Relaxed surfaces of As2OS2 (P-1)

Miller indices refer to the conventional cell with roughly a = 5.6 Å, b = 8.0 Å, c = 10.5 Å, alpha = 101.6°, beta = 102.7°, gamma = 110.4°. A slab's termination, or an adsorbate's site, needn't be the most stable one. Unless it was free, the lattice is the bulk crystal's, which may come from another functional.

A (10-1) slab (24 As, 12 O and 24 S atoms), relaxed in r2SCAN+D4 with the first 20 atoms held:
60
Lattice="7.9829 0 0 3.9303 9.9455 0 0 0 27.4849" pbc="T T F"
S 5.174 8.759 12.051
As 6.953 7.379 12.428
S 8.825 8.675 12.38
As 2.987 6.328 12.522
S 9.207 4.844 12.807
S 4.845 4.929 12.831
As 7.227 2.046 13.15
O 1.043 1.571 13.405
As 3.214 2.154 13.431
O 7.051 0.318 13.68
O 5.05 1.706 13.805
O 3.074 0.453 14.08
As 4.834 9.815 14.054
As 8.804 9.923 14.335
S 3.203 7.04 14.654
S 6.824 7.125 14.678
As 5.061 5.641 14.963
S 7.206 3.294 15.105
As 9.078 4.59 15.057
S 2.873 3.21 15.434
S 7.105 7.765 6.909
As 8.875 6.382 7.305
S 10.741 7.695 7.262
As 4.898 5.346 7.437
S 3.141 3.863 7.7
S 6.762 3.95 7.721
As 1.154 1.048 8.033
O 2.969 0.575 8.253
As 5.129 1.159 8.303
O 4.926 9.269 8.565
O 6.979 0.709 8.668
As 6.762 8.817 8.912
O 8.929 9.411 8.973
As 10.726 8.932 9.216
S 5.122 6.058 9.558
S 8.747 6.14 9.559
As 6.991 4.654 9.847
As 3.019 3.588 9.94
S 1.147 2.285 9.986
S 4.802 2.211 10.305
S 11.229 9.758 17.18
As 5.029 8.381 17.545
S 6.9 9.685 17.499
As 9.04 7.315 17.638
S 7.284 5.829 17.926
S 2.926 5.911 17.927
As 5.304 3.038 18.269
O 7.102 2.558 18.512
As 1.286 3.152 18.573
O 5.121 1.315 18.817
O 3.122 2.7 18.92
As 6.971 0.865 19.182
O 1.148 1.449 19.231
As 2.963 0.976 19.451
S 9.269 8.019 19.764
S 4.907 8.107 19.785
As 3.15 6.623 20.047
S 5.289 4.274 20.223
As 7.156 5.587 20.18
S 8.926 4.204 20.576

A (1-10) slab (24 As, 12 O and 24 S atoms), relaxed in r2SCAN+D4:
60
Lattice="7.9843 0 0 4.2387 9.8181 0 0 0 31.0329" pbc="T T F"
S 10.365 8.017 7.018
As 8.773 6.615 7.791
O 7.594 0.468 8.765
S 7.005 3.949 8.865
As 11.626 8.512 8.897
S 7.287 7.835 9.019
S 10.011 5.619 9.425
As 6.017 0.998 9.608
O 10.188 8.969 9.901
As 5.573 5.223 10.218
As 8.616 4.094 10.435
O 4.009 0.297 10.821
As 8.366 8.306 10.992
S 4.24 3.594 11.161
S 6.99 1.446 11.614
S 7.207 5.351 11.782
As 2.589 0.689 11.938
O 6.776 8.694 12.019
S 4.183 7.311 12.131
As 5.524 2.725 12.812
As 2.603 5.939 13.035
S 3.977 1.317 13.698
O 1.303 0.021 13.807
As 5.558 8.03 13.863
S 8.916 3.338 14.059
S 9.172 7.243 14.252
S 3.9 5.061 14.674
As 7.72 0.394 14.836
O 4.078 8.394 14.957
As 7.494 4.631 15.403
As 2.55 3.435 15.63
O 10.205 9.49 16.076
As 10.309 7.672 16.197
S 6.144 3.004 16.359
S 0.873 0.823 16.78
S 9.112 4.728 16.973
As 4.486 0.036 17.17
O 8.741 8.045 17.226
S 6.067 6.748 17.335
As 7.441 2.126 17.998
As 4.52 5.341 18.221
S 5.862 0.754 18.901
O 7.507 9.189 19.014
As 7.455 7.376 19.094
S 2.837 2.715 19.251
S 3.055 6.62 19.419
S 5.804 4.472 19.872
As 5.917 9.578 20.041
O 6.035 7.769 20.212
As 9.413 3.971 20.598
As 4.472 2.842 20.815
O 4.095 8.915 21.131
As 4.028 7.067 21.425
S 8.017 2.446 21.608
S 2.757 0.231 22.014
As 10.642 9.371 22.136
S 3.039 4.116 22.168
O 10.434 7.597 22.268
As 1.272 1.451 23.242
S 7.664 0.048 24.015

A (01-2) slab (24 As, 12 O and 24 S atoms), relaxed in r2SCAN+D4:
60
Lattice="5.5569 0 0 2.3324 15.3427 0 0 0 27.6761" pbc="T T F"
S 2.546 11.132 7.319
S 1.527 1.284 7.705
O 4.082 8.505 7.68
As 3.371 14.371 7.72
As 4.563 10.209 7.823
O 2.912 6.255 7.876
S 5.431 13.569 8.228
As 2.032 4.826 8.524
As 3.6 1.352 8.588
S 3.998 3.521 8.646
As 3.504 7.482 9.035
S 1.454 8.546 9.492
As 1.966 10.741 9.524
S 2.71 13.976 9.885
O 1.988 5.629 10.128
S 4.179 10.558 10.092
O 1.462 3.252 10.393
As 4.872 13.672 10.48
S 3.071 0.662 10.83
As 0.871 1.698 11.146
As 1.773 4.562 11.607
S 5.121 5.158 11.937
As 6.02 8.393 12.556
O 1.22 2.461 12.684
S 6.677 10.614 12.651
O 0.521 0.16 12.774
S 2.465 7.408 12.914
S 3.606 12.817 13.322
As 3.203 10.598 13.549
As 7.176 14.058 13.52
As 4.686 4.745 14.127
As 0.713 1.285 14.156
S 4.283 2.526 14.354
S 5.424 7.935 14.762
O 7.368 15.183 14.902
S 1.212 4.728 15.026
O 6.669 12.882 14.992
As 1.869 6.95 15.12
S 2.768 10.184 15.739
As 6.116 10.78 16.069
As 7.018 13.645 16.53
S 4.818 14.681 16.846
As 3.018 1.671 17.196
O 6.428 12.091 17.283
O 5.901 9.714 17.548
S 3.71 4.785 17.584
S 5.179 1.367 17.792
As 5.924 4.601 18.152
S 6.435 6.797 18.184
As 4.385 7.861 18.642
S 3.891 11.821 19.031
As 4.29 13.991 19.088
As 5.858 10.516 19.152
S 2.459 1.774 19.448
O 4.978 9.088 19.8
As 3.326 5.134 19.853
As 4.519 0.972 19.956
O 3.807 6.838 19.996
S 6.363 14.058 19.971
S 5.344 4.21 20.357

A (20-1) slab (32 As, 16 O and 32 S atoms), relaxed in r2SCAN+D4 with the first 40 atoms held:
80
Lattice="7.9829 0 0 1.8104 19.5587 0 0 0 26.3387" pbc="T T F"
S 5.086 11.447 11.059
As 7.227 0.794 11.444
S 8.736 11.28 11.355
As 6.958 12.711 11.352
As 2.941 13.749 11.535
O 8.861 18.546 11.504
O 1.043 0.269 11.566
S 9.066 15.18 11.602
S 4.704 15.256 11.648
As 3.214 0.825 11.744
As 2.714 18.016 11.748
S 1.224 3.585 11.844
S 4.845 3.661 11.89
O 4.885 18.572 11.926
O 5.05 0.295 11.988
As 2.987 5.092 11.957
As 6.684 18.047 12.048
As 6.953 6.131 12.141
S 5.174 7.561 12.138
S 0.842 7.394 12.434
S 7.206 1.488 13.657
S 2.873 1.321 13.954
As 1.095 2.752 13.95
As 3.174 10.394 14.043
As 5.061 3.791 14.134
O 2.998 8.588 14.103
S 3.203 5.222 14.201
S 6.824 5.298 14.247
O 4.974 9.869 14.165
As 4.834 8.058 14.347
As 7.144 10.425 14.343
S 5.154 13.185 14.443
O 7.004 8.613 14.525
S 8.775 13.261 14.489
As 0.821 8.088 14.647
O 0.997 9.895 14.587
As 6.917 14.692 14.556
As 2.9 15.73 14.74
S 9.105 17.161 14.736
S 4.773 16.994 15.033
S 7.229 7.487 7.177
S 2.824 7.689 7.316
As 1.1 6.157 7.434
O 6.853 10.077 8.84
As 5.143 10.585 8.831
O 4.822 8.844 9.061
As 1.181 10.68 9.161
As 7.171 8.291 9.28
S 2.736 13.622 9.306
S 7.085 13.551 9.251
O 0.886 8.914 9.404
As 8.839 15.022 9.365
As 3.097 8.311 9.452
O 2.879 10.174 9.492
As 4.828 16.097 9.547
S 0.948 5.67 9.567
S 3.054 17.536 9.552
S 6.7 17.378 9.854
S 3.16 11.097 16.27
As 5.327 0.423 16.503
S 6.806 10.93 16.575
As 5.035 12.355 16.562
As 8.988 13.391 16.716
O 6.795 18.208 16.688
O 8.83 19.453 16.675
As 1.336 0.4 16.789
S 7.103 3.214 16.835
As 0.998 4.549 16.765
S 7.126 14.816 16.804
S 2.749 14.954 16.86
S 2.816 3.151 16.973
As 9.078 17.633 16.961
O 2.827 18.227 17.149
As 5.129 17.654 17.175
O 4.83 19.493 17.178
S 5.233 1.146 18.754
As 6.915 2.586 18.982
S 0.864 1.214 19.13
S 1.121 4.828 19.088
As 2.453 3.026 19.194
